LuSeCl (Pmmn)

This crystal was built from YSCl (Pmmn; itself a constructed crystal) by replacing S by Se, then replacing Y by Lu.

Method
We optimised the atoms and lattice with plane-wave r2SCAN+D3(BJ) in VASP, keeping the symmetry. For comparison we relaxed it with the hybrid HSE06+D3 (VASP), rev-vdW-DF2 (VASP) and the machine-learned potential PET-OMat-S+D3(BJ).

Computing times, on virtual CPUs of a shared Intel Xeon server
Method | k-points | One run
r2SCAN+D3(BJ) (VASP) | 7×5×4 | not given
rev-vdW-DF2 (VASP) | 7×5×4 | not given
MS2 (GPAW) | 7×5×4 | 5.7 min on 6 CPUs
LMBJ (VASP) | 7×5×4 | not given
HSE06+D3 (VASP) | 4×3×2 | not given
DD-r2SCANH (VASP) | 4×3×2 | not given
PET-OMat-S+D3(BJ) | n/a | under 1 s on 1 CPU
One run is the wall time to compute the 6-atom cell from scratch, at fixed geometry with those k-points, plus any analysis of its bands, orbitals and charges, which differs between methods. One run of DD-r2SCANH (VASP) leaves out the run for its permittivity. Semilocal runs correct the energies, forces and stresses of HSE06+D3 (VASP) for a coarse k-mesh, and a single run's time leaves them out.

HSE06+D3 (VASP): In tests on layered crystals, this functional mostly had a layer's own lattice within 1%, but put the layers 2 to 3% too far apart. The HSE06+D3 k-mesh is coarse, which can put its gap about 0.05 eV off.

Structure
The crystal is orthorhombic (Pmmn). Its primitive cell in POSCAR format:
LuSeCl
1.0
3.9245 0 0
0 5.5146 0
0 0 7.5071
Se Cl Lu
2 2 2
Direct
0 0.5 0.1166
0.5 0 0.8834
0 0.5 0.6212
0.5 0 0.3788
0 0 0.1508
0.5 0.5 0.8492

Lu has 2 Cl at 2.60 and 4 Se at 2.77 to 2.81 Å.

Properties
Property | r2SCAN+D3(BJ) | HSE06+D3 | rev-vdW-DF2 | PET-OMat-S+D3(BJ)
Band gap (eV) | 2.58 | 3.23 | 2.07 | n/a
Formation energy (eV/atom) | −2.322 | n/a | −2.072 | −2.172
Volume per atom (Å³) | 27.08 | 28.03 | 27.14 | 26.69
Bulk modulus (GPa) | n/a | n/a | 28 | 30
Shear modulus (GPa) | n/a | n/a | 16 | 17
Highest TO phonon at Γ (cm⁻¹) | n/a | n/a | 245 | 250

In r2SCAN+D3(BJ) the gap is indirect; the valence edge is mainly Se p; the conduction edge is mainly Lu d.

Stability
At 0 K, rev-vdW-DF2 finds no imaginary vibration at the zone centre.